Relaxed structures from a DFT study of CH2C(C)C adsorbed on Ru(10-15)

They can include metastable forms and reference structures, such as a clean host or a free molecule. Learned potentials proposed many of the starting structures, and made any amorphous part.

A slab (C4H2Ru80), relaxed in rev-vdW-DF2 with the first 40 atoms held:
86
Lattice="12.5651 0 0 -1.1695 10.7792 0 0 0 22.5" pbc="T T F"
Ru 6.883 0.747 6
Ru 6.591 3.442 6
Ru 6.299 6.136 6
Ru 6.006 8.831 6
Ru 0.308 0.034 6.134
Ru 0.016 2.728 6.134
Ru -0.276 5.423 6.134
Ru -0.569 8.118 6.134
Ru 4.544 1.856 6.804
Ru 4.252 4.551 6.804
Ru 3.96 7.246 6.804
Ru 3.667 9.941 6.804
Ru 10.535 1.143 6.937
Ru 10.242 3.838 6.937
Ru 9.95 6.533 6.937
Ru 9.657 9.227 6.937
Ru 2.498 0.271 7.607
Ru 2.205 2.966 7.607
Ru 1.913 5.661 7.607
Ru 1.621 8.355 7.607
Ru 8.196 2.252 7.741
Ru 7.903 4.947 7.741
Ru 7.611 7.642 7.741
Ru 7.318 10.337 7.741
Ru 0.159 1.381 8.411
Ru -0.134 4.075 8.411
Ru -0.426 6.77 8.411
Ru -0.718 9.465 8.411
Ru 6.149 0.667 8.544
Ru 5.857 3.362 8.544
Ru 5.564 6.057 8.544
Ru 5.272 8.752 8.544
Ru 10.385 2.49 9.214
Ru 10.092 5.185 9.214
Ru 9.8 7.88 9.214
Ru 9.508 10.574 9.214
Ru 3.81 1.777 9.348
Ru 3.518 4.471 9.348
Ru 3.225 7.166 9.348
Ru 2.933 9.861 9.348
Ru 8.324 0.889 10.009
Ru 8.046 3.607 10.025
Ru 7.765 6.295 10.015
Ru 7.466 8.994 10.014
Ru 1.772 0.187 10.119
Ru 1.48 2.879 10.119
Ru 1.184 5.587 10.11
Ru 0.895 8.269 10.11
Ru 6.011 2.024 10.813
Ru 5.69 4.722 10.771
Ru 5.42 7.405 10.8
Ru 5.113 10.078 10.76
Ru 11.987 1.328 10.934
Ru 11.38 6.699 10.945
Ru 11.104 9.395 10.944
Ru 11.682 3.987 10.951
Ru 3.924 0.427 11.636
Ru 3.639 3.138 11.631
Ru 3.352 5.817 11.645
Ru 3.056 8.504 11.646
Ru 9.661 2.414 11.738
Ru 9.352 5.136 11.732
Ru 9.043 7.8 11.735
Ru 8.763 10.48 11.832
Ru 1.601 1.526 12.346
Ru 1.308 4.235 12.324
Ru 0.98 6.927 12.327
Ru 0.771 9.586 12.317
Ru 6.976 6.197 12.464
Ru 6.661 8.913 12.472
Ru 7.486 0.829 12.568
Ru 7.268 3.526 12.599
Ru 11.97 2.728 13.143
Ru 11.624 5.359 13.096
Ru 11.327 8.071 13.092
Ru 11.042 10.724 13.119
Ru 5.232 1.937 13.244
Ru 5.038 4.635 13.23
Ru 4.74 7.332 13.231
Ru 4.427 10.029 13.223
C 10.475 0.855 13.435
C 8.507 2.252 13.542
C 9.832 1.995 14.064
C 10.672 2.89 14.855
H 10.209 3.838 15.157
H 11.264 2.415 15.648

A slab (C4H2Ru80), relaxed in rev-vdW-DF2 with the first 40 atoms held:
86
Lattice="12.5651 0 0 -1.1695 10.7792 0 0 0 22.5" pbc="T T F"
Ru 6.883 0.747 6
Ru 6.591 3.442 6
Ru 6.299 6.136 6
Ru 6.006 8.831 6
Ru 0.308 0.034 6.134
Ru 0.016 2.728 6.134
Ru -0.276 5.423 6.134
Ru -0.569 8.118 6.134
Ru 4.544 1.856 6.804
Ru 4.252 4.551 6.804
Ru 3.96 7.246 6.804
Ru 3.667 9.941 6.804
Ru 10.535 1.143 6.937
Ru 10.242 3.838 6.937
Ru 9.95 6.533 6.937
Ru 9.657 9.227 6.937
Ru 2.498 0.271 7.607
Ru 2.205 2.966 7.607
Ru 1.913 5.661 7.607
Ru 1.621 8.355 7.607
Ru 8.196 2.252 7.741
Ru 7.903 4.947 7.741
Ru 7.611 7.642 7.741
Ru 7.318 10.337 7.741
Ru 0.159 1.381 8.411
Ru -0.134 4.075 8.411
Ru -0.426 6.77 8.411
Ru -0.718 9.465 8.411
Ru 6.149 0.667 8.544
Ru 5.857 3.362 8.544
Ru 5.564 6.057 8.544
Ru 5.272 8.752 8.544
Ru 10.385 2.49 9.214
Ru 10.092 5.185 9.214
Ru 9.8 7.88 9.214
Ru 9.508 10.574 9.214
Ru 3.81 1.777 9.348
Ru 3.518 4.471 9.348
Ru 3.225 7.166 9.348
Ru 2.933 9.861 9.348
Ru 8.358 0.899 10.03
Ru 8.064 3.609 10.029
Ru 7.74 6.277 9.998
Ru 7.444 9.003 9.998
Ru 1.768 0.192 10.106
Ru 1.472 2.887 10.112
Ru 1.185 5.579 10.108
Ru 0.89 8.276 10.109
Ru 5.992 2.014 10.8
Ru 5.707 4.698 10.792
Ru 5.418 7.405 10.811
Ru 5.118 10.11 10.792
Ru 11.416 6.697 10.942
Ru 11.124 9.381 10.942
Ru 11.955 1.295 10.952
Ru 11.664 3.993 10.952
Ru 3.925 0.437 11.631
Ru 3.631 3.116 11.638
Ru 3.344 5.802 11.628
Ru 3.053 8.517 11.627
Ru 9.075 7.8 11.659
Ru 9.622 2.408 11.752
Ru 9.351 5.11 11.847
Ru 8.767 10.488 11.845
Ru 1.58 1.533 12.319
Ru 1.285 4.23 12.322
Ru 1.041 6.924 12.334
Ru 0.744 9.628 12.336
Ru 7.517 0.856 12.486
Ru 7.235 3.472 12.486
Ru 6.881 6.199 12.579
Ru 6.588 8.897 12.582
Ru 11.901 2.654 13.098
Ru 11.67 5.335 13.11
Ru 11.475 8.061 13.114
Ru 11.078 10.767 13.111
Ru 5.292 1.939 13.238
Ru 5.003 4.622 13.238
Ru 4.665 7.321 13.237
Ru 4.411 10.034 13.237
C 8.719 6.527 13.258
C 8.454 8.97 13.256
C 9.134 7.808 13.893
C 10.24 7.928 14.825
H 10.461 7.029 15.415
H 10.264 8.854 15.414

A slab (C4H2Ru80), relaxed in rev-vdW-DF2 with the first 40 atoms held:
86
Lattice="12.5651 0 0 -1.1695 10.7792 0 0 0 22.5" pbc="T T F"
Ru 6.883 0.747 6
Ru 6.591 3.442 6
Ru 6.299 6.136 6
Ru 6.006 8.831 6
Ru 0.308 0.034 6.134
Ru 0.016 2.728 6.134
Ru -0.276 5.423 6.134
Ru -0.569 8.118 6.134
Ru 4.544 1.856 6.804
Ru 4.252 4.551 6.804
Ru 3.96 7.246 6.804
Ru 3.667 9.941 6.804
Ru 10.535 1.143 6.937
Ru 10.242 3.838 6.937
Ru 9.95 6.533 6.937
Ru 9.657 9.227 6.937
Ru 2.498 0.271 7.607
Ru 2.205 2.966 7.607
Ru 1.913 5.661 7.607
Ru 1.621 8.355 7.607
Ru 8.196 2.252 7.741
Ru 7.903 4.947 7.741
Ru 7.611 7.642 7.741
Ru 7.318 10.337 7.741
Ru 0.159 1.381 8.411
Ru -0.134 4.075 8.411
Ru -0.426 6.77 8.411
Ru -0.718 9.465 8.411
Ru 6.149 0.667 8.544
Ru 5.857 3.362 8.544
Ru 5.564 6.057 8.544
Ru 5.272 8.752 8.544
Ru 10.385 2.49 9.214
Ru 10.092 5.185 9.214
Ru 9.8 7.88 9.214
Ru 9.508 10.574 9.214
Ru 3.81 1.777 9.348
Ru 3.518 4.471 9.348
Ru 3.225 7.166 9.348
Ru 2.933 9.861 9.348
Ru 8.326 0.909 10.001
Ru 8.06 3.586 10.027
Ru 7.765 6.287 10.009
Ru 7.465 8.984 10.015
Ru 1.763 0.195 10.121
Ru 1.469 2.89 10.118
Ru 1.185 5.592 10.109
Ru 0.888 8.281 10.121
Ru 6.003 2.012 10.795
Ru 5.707 4.715 10.794
Ru 5.414 7.394 10.796
Ru 5.124 10.097 10.799
Ru 11.682 3.99 10.928
Ru 11.381 6.68 10.943
Ru 11.089 9.39 10.944
Ru 11.987 1.296 10.96
Ru 3.919 0.419 11.64
Ru 3.633 3.115 11.637
Ru 3.348 5.824 11.63
Ru 3.049 8.504 11.636
Ru 9.34 5.084 11.746
Ru 9.042 7.785 11.727
Ru 8.773 10.426 11.709
Ru 9.659 2.427 11.813
Ru 1.621 1.552 12.323
Ru 1.383 4.298 12.312
Ru 0.97 6.932 12.331
Ru 0.702 9.618 12.33
Ru 7.225 3.54 12.482
Ru 6.97 6.203 12.473
Ru 6.647 8.861 12.474
Ru 7.478 0.793 12.591
Ru 12.016 2.747 13.137
Ru 11.593 5.333 13.089
Ru 11.311 8.036 13.098
C 9.344 0.899 13.214
Ru 5.295 1.941 13.236
Ru 5.01 4.631 13.23
Ru 4.727 7.317 13.233
Ru 4.414 10.006 13.233
Ru 10.984 10.647 13.258
C 10.289 0.547 14.281
C 11.342 1.498 14.318
H 8.809 9.185 14.621
C 9.467 10.037 14.816
H 10.008 10.026 15.765

A slab (C4H2Ru80), relaxed in rev-vdW-DF2 with the first 40 atoms held:
86
Lattice="12.5651 0 0 -1.1695 10.7792 0 0 0 22.5" pbc="T T F"
Ru 6.883 0.747 6
Ru 6.591 3.442 6
Ru 6.299 6.136 6
Ru 6.006 8.831 6
Ru 0.308 0.034 6.134
Ru 0.016 2.728 6.134
Ru -0.276 5.423 6.134
Ru -0.569 8.118 6.134
Ru 4.544 1.856 6.804
Ru 4.252 4.551 6.804
Ru 3.96 7.246 6.804
Ru 3.667 9.941 6.804
Ru 10.535 1.143 6.937
Ru 10.242 3.838 6.937
Ru 9.95 6.533 6.937
Ru 9.657 9.227 6.937
Ru 2.498 0.271 7.607
Ru 2.205 2.966 7.607
Ru 1.913 5.661 7.607
Ru 1.621 8.355 7.607
Ru 8.196 2.252 7.741
Ru 7.903 4.947 7.741
Ru 7.611 7.642 7.741
Ru 7.318 10.337 7.741
Ru 0.159 1.381 8.411
Ru -0.134 4.075 8.411
Ru -0.426 6.77 8.411
Ru -0.718 9.465 8.411
Ru 6.149 0.667 8.544
Ru 5.857 3.362 8.544
Ru 5.564 6.057 8.544
Ru 5.272 8.752 8.544
Ru 10.385 2.49 9.214
Ru 10.092 5.185 9.214
Ru 9.8 7.88 9.214
Ru 9.508 10.574 9.214
Ru 3.81 1.777 9.348
Ru 3.518 4.471 9.348
Ru 3.225 7.166 9.348
Ru 2.933 9.861 9.348
Ru 8.345 0.906 10.011
Ru 8.045 3.606 10.01
Ru 7.742 6.296 10.003
Ru 7.451 9 10.014
Ru 1.769 0.196 10.107
Ru 1.478 2.883 10.107
Ru 1.189 5.577 10.121
Ru 0.896 8.278 10.122
Ru 6.007 2.014 10.8
Ru 5.701 4.703 10.791
Ru 5.436 7.41 10.812
Ru 5.094 10.116 10.768
Ru 11.968 1.296 10.942
Ru 11.686 4.003 10.946
Ru 11.4 6.695 10.923
Ru 11.1 9.368 10.955
Ru 3.927 0.423 11.646
Ru 3.635 3.123 11.65
Ru 3.341 5.819 11.64
Ru 3.055 8.506 11.646
Ru 9.624 2.416 11.736
Ru 9.37 5.091 11.74
Ru 8.768 10.524 11.735
Ru 9.1 7.824 11.766
Ru 1.575 1.536 12.322
Ru 1.326 4.206 12.322
Ru 0.994 6.92 12.337
Ru 0.741 9.643 12.321
Ru 7.56 0.803 12.464
Ru 7.242 3.477 12.475
Ru 6.683 8.943 12.571
Ru 6.981 6.124 12.669
Ru 11.912 2.664 13.085
Ru 11.575 5.357 13.11
Ru 11.314 8.007 13.117
Ru 11.047 10.737 13.09
Ru 5.308 1.924 13.229
Ru 4.977 4.605 13.236
Ru 4.649 7.333 13.248
Ru 4.432 10.012 13.223
C 9.822 6.471 13.388
C 7.902 7.815 13.546
C 8.542 6.658 14.119
C 7.731 5.694 14.785
H 8.162 4.711 14.994
H 6.966 6.044 15.481
